Relaxed surfaces of AlHoO3 (Pm-3m)

Miller indices refer to the conventional cell with roughly a = 3.7 Å. A slab's termination, or an adsorbate's site, needn't be the most stable one. Unless it was free, the lattice is the bulk crystal's, which may come from another functional.

A (110) slab (12 Al, 12 Ho and 36 O atoms), relaxed in r2SCAN with the first 24 atoms held:
60
Lattice="5.1836 0 0 0 7.3307 0 0 0 30.8909" pbc="T T F"
O 1.296 0 12.854
O 3.888 0 12.854
O 1.296 3.665 12.854
O 3.888 3.665 12.854
Al 0 0 14.15
O 0 1.833 14.15
Ho 2.592 1.833 14.15
Al 0 3.665 14.15
O 0 5.498 14.15
Ho 2.592 5.498 14.15
O 1.296 0 15.445
O 3.888 0 15.445
O 1.296 3.665 15.445
O 3.888 3.665 15.445
Al 2.592 0 16.741
Ho 0 1.833 16.741
O 2.592 1.833 16.741
Al 2.592 3.665 16.741
Ho 0 5.498 16.741
O 2.592 5.498 16.741
O 1.296 0 18.037
O 3.888 0 18.037
O 1.296 3.665 18.037
O 3.888 3.665 18.037
O 1.774 0 7.987
O 3.41 3.665 7.987
O 0 1.833 8.803
O 0 5.498 8.803
Al 0.205 0 8.927
Ho 2.592 1.833 8.923
Al 4.978 3.665 8.927
Ho 2.592 5.498 8.923
O 3.692 0 9.947
O 1.492 3.665 9.947
O 0.995 0 10.515
O 4.189 3.665 10.515
Al 2.554 0 11.502
O 2.592 1.833 11.499
Al 2.63 3.665 11.502
O 2.592 5.498 11.499
Ho 0 1.833 11.602
Ho 0 5.498 11.602
Ho 2.592 1.833 19.289
Ho 2.592 5.498 19.289
Al 5.146 0 19.389
O 0 1.833 19.392
Al 0.038 3.665 19.389
O 0 5.498 19.392
O 3.587 0 20.376
O 1.597 3.665 20.376
O 1.1 0 20.944
O 4.083 3.665 20.944
Al 2.797 0 21.964
Ho 0 1.833 21.968
Al 2.386 3.665 21.964
Ho 0 5.498 21.968
O 2.592 1.833 22.088
O 2.592 5.498 22.088
O 4.365 0 22.904
O 0.818 3.665 22.904

A (110) slab (6 Al, 6 Ho and 18 O atoms), relaxed in r2SCAN with the first 10 atoms held:
30
Lattice="3.6654 0 0 0 5.1836 0 0 0 29.595" pbc="T T F"
Ho 1.833 0 12.854
Al 0 2.592 12.854
O 1.833 2.592 12.854
O 0 1.296 14.15
O 0 3.888 14.15
Al 0 0 15.445
O 1.833 0 15.445
Ho 1.833 2.592 15.445
O 0 1.296 16.741
O 0 3.888 16.741
O 1.833 2.592 7.483
Al 0 2.592 7.56
Ho 1.833 0 7.813
O 0 1.273 8.82
O 0 3.911 8.82
Al 0 0 10.19
O 1.833 0 10.167
Ho 1.833 2.592 10.401
O 0 1.334 11.442
O 0 3.85 11.442
O 1.833 2.592 17.894
Al 0 2.592 18.074
Ho 1.833 0 18.306
O 0 1.246 19.307
O 0 3.937 19.307
O 1.833 0 20.591
Al 0 0 20.767
Ho 1.833 2.592 21.281
O 0 1.428 21.951
O 0 3.755 21.951

A (211) slab (14 Al, 14 Ho and 42 O atoms), relaxed in r2SCAN with the first 26 atoms held:
70
Lattice="5.1836 0 0 0 12.6972 0 0 0 25.8147" pbc="T T F"
Al 2.592 0 11.411
O 0 3.174 11.411
Ho 2.592 3.174 11.411
Al 2.592 6.349 11.411
O 0 9.523 11.411
Ho 2.592 9.523 11.411
O 1.296 5.291 12.159
O 3.888 5.291 12.159
O 1.296 11.639 12.159
O 3.888 11.639 12.159
Ho 0 1.058 12.907
O 2.592 1.058 12.907
Al 0 4.232 12.907
Ho 0 7.407 12.907
O 2.592 7.407 12.907
Al 0 10.581 12.907
O 1.296 3.174 13.656
O 3.888 3.174 13.656
O 1.296 9.523 13.656
O 3.888 9.523 13.656
Al 2.592 2.116 14.404
O 0 5.291 14.404
Ho 2.592 5.291 14.404
Al 2.592 8.465 14.404
O 0 11.639 14.404
Ho 2.592 11.639 14.404
O 2.626 5.358 7.32
O 2.558 11.707 7.32
Ho 2.799 0.754 8.423
Ho 2.384 7.102 8.423
Al 2.706 4.129 8.48
Al 2.477 10.478 8.48
O 4.963 0.676 8.553
O 0.22 7.024 8.553
O 1.684 2.797 9.044
O 4.256 3.532 9.044
O 3.5 9.146 9.044
O 0.928 9.881 9.044
Al 0.043 2.096 9.751
Al 5.141 8.444 9.751
O 2.39 5.251 9.902
O 2.794 11.6 9.902
Ho 5.174 5.362 10.071
Ho 0.01 11.71 10.071
O 3.667 1.291 10.632
O 1.517 7.64 10.632
O 1.092 0.905 10.748
O 4.091 7.254 10.748
O 4.091 1.211 15.066
O 1.092 7.559 15.066
O 1.517 0.825 15.183
O 3.667 7.173 15.183
Ho 5.174 3.103 15.743
Ho 0.01 9.452 15.743
O 2.39 3.214 15.913
O 2.794 9.562 15.913
Al 5.141 0.02 16.063
Al 0.043 6.369 16.063
O 4.256 4.933 16.771
O 1.684 5.668 16.771
O 0.928 11.282 16.771
O 3.5 12.016 16.771
O 0.22 1.441 17.261
Al 2.706 4.336 17.335
O 4.963 7.789 17.261
Al 2.477 10.684 17.335
Ho 2.384 1.362 17.392
Ho 2.799 7.711 17.392
O 2.626 3.107 18.494
O 2.558 9.455 18.494

A (210) slab (14 Al, 14 Ho and 42 O atoms), relaxed in r2SCAN with the first 26 atoms held:
70
Lattice="7.3307 0 0 0 8.196 0 0 0 26.8144" pbc="T T F"
Al 0 3.278 11.768
O 1.833 3.278 11.768
Al 3.665 3.278 11.768
O 5.498 3.278 11.768
O 0 7.376 11.768
O 3.665 7.376 11.768
O 0 1.639 12.588
O 3.665 1.639 12.588
Ho 1.833 5.737 12.588
Ho 5.498 5.737 12.588
Al 0 0 13.407
O 1.833 0 13.407
Al 3.665 0 13.407
O 5.498 0 13.407
O 0 4.098 13.407
O 3.665 4.098 13.407
Ho 1.833 2.459 14.227
Ho 5.498 2.459 14.227
O 0 6.557 14.227
O 3.665 6.557 14.227
O 0 0.82 15.046
O 3.665 0.82 15.046
Al 0 4.918 15.046
O 1.833 4.918 15.046
Al 3.665 4.918 15.046
O 5.498 4.918 15.046
O 2.774 0.928 7.142
Ho 2.111 7.265 7.875
O 0.411 3.284 8.052
O 0.233 5.838 8.345
Al 3.773 1.461 8.441
O 5.441 1.981 8.431
O 3.559 5.546 8.472
Al 7.178 1.754 8.615
Ho 5.948 4.503 8.855
O 0.512 0.14 9
O 3.543 0.006 9.424
Ho 1.868 4.274 9.383
O 3.175 2.478 9.816
Al 0.063 6.672 9.987
Al 3.769 6.518 10.123
O 5.589 6.677 10.107
O 7.327 2.103 10.324
O 1.859 6.513 10.257
O 7.296 4.835 10.739
Ho 1.869 0.824 10.964
O 3.719 4.962 11.073
Ho 5.561 0.795 11.158
O 0.054 3.234 15.741
Ho 1.895 7.401 15.657
Ho 5.534 7.372 15.851
O 3.631 3.361 16.076
O 3.661 6.093 16.49
O 5.524 1.683 16.557
O 1.924 1.519 16.707
Al 0.104 1.678 16.691
Al 3.729 1.524 16.827
O 6.84 5.718 16.999
Ho 5.534 3.922 17.431
O 7.208 8.19 17.391
O 4.177 8.056 17.815
Ho 2.283 3.693 17.959
Al 3.513 6.442 18.199
O 7.224 2.65 18.342
O 1.775 6.215 18.383
Al 0.108 6.735 18.374
O 3.899 2.359 18.469
O 4.076 4.913 18.762
Ho 5.776 0.931 18.94
O 6.44 7.268 19.672

A (221) slab (18 Al, 18 Ho and 54 O atoms), relaxed in r2SCAN with the first 34 atoms held:
90
Lattice="8.196 0 0 -3.2784 9.8352 0 0 0 26.3361" pbc="T T F"
O 3.278 1.093 11.335
Ho 2.459 3.552 11.335
O 1.639 6.01 11.335
Ho 0.82 8.469 11.335
O 0.82 1.639 11.946
Al 4.918 1.639 11.946
O 0 4.098 11.946
O -0.82 6.557 11.946
Al 3.278 6.557 11.946
O -1.639 9.016 11.946
O 6.557 2.186 12.557
Ho 5.737 4.644 12.557
O 4.918 7.103 12.557
Ho 4.098 9.562 12.557
O 4.918 0.273 13.168
Al 0 2.732 13.168
O 4.098 2.732 13.168
O 3.278 5.191 13.168
Al -1.639 7.65 13.168
O 2.459 7.65 13.168
Ho 2.459 0.82 13.779
O 1.639 3.278 13.779
Ho 0.82 5.737 13.779
O 0 8.196 13.779
O 0 1.366 14.39
O -0.82 3.825 14.39
Al 3.278 3.825 14.39
O -1.639 6.284 14.39
O -2.459 8.742 14.39
Al 1.639 8.742 14.39
Ho 5.737 1.912 15.001
O 4.918 4.371 15.001
Ho 4.098 6.83 15.001
O 3.278 9.289 15.001
O -0.827 8.626 6.949
O 2.756 1.894 7.37
Ho 1.206 0.278 7.747
O 7.155 0.716 8.088
Ho 4.953 1.299 8.147
Al 0.117 8.274 8.315
Al 2.171 3.191 8.425
O 1.789 8.836 8.423
O 3.52 4.331 8.523
O 5.967 3.059 8.59
O 4.359 7.735 8.631
Ho 2.599 6.382 9.111
Al 3.454 9.198 9.31
O 1.119 4.372 9.361
O 0.299 6.931 9.432
O 1.441 1.93 9.497
Al 5.056 4.297 9.496
O -0.894 9.201 9.488
O -1.689 5.194 10.032
Ho 7.423 2.251 10.068
O 5.681 0.802 10.348
Ho -2.426 7.383 10.273
O 4.861 9.771 10.335
Al 0.029 5.443 10.586
O 4.116 5.714 10.554
Al 1.668 0.55 10.751
O 2.967 8.101 10.792
O 4.722 3.297 10.936
O 2.364 5.262 15.435
O 4.123 0.231 15.454
Al 6.511 4.886 15.668
Al -3.262 9.793 15.688
O 3.188 2.679 15.824
O 1.506 7.546 15.786
O 1.697 0.511 16.079
Ho -0.813 8.085 16.074
Ho 0.995 2.721 16.457
O -0.295 5.965 16.688
O 5.016 8.166 16.728
O 6.994 3.485 16.82
Al 1.599 5.992 16.888
Al 3.209 0.903 17.032
O 7.377 0.951 17.132
O 5.247 5.522 17.094
Ho 2.302 9.071 17.219
O 4.915 1.583 17.402
O 0.239 9.078 17.736
Al 6.418 2.249 17.934
Ho 3.68 3.633 17.875
O 1.59 4.498 17.855
O 2.905 6.969 17.86
Al 4.696 6.965 18.006
O 2.343 2.021 18.117
Ho -1.257 5.173 18.627
O 5.873 3.368 19.155
O 5.76 6.734 19.323
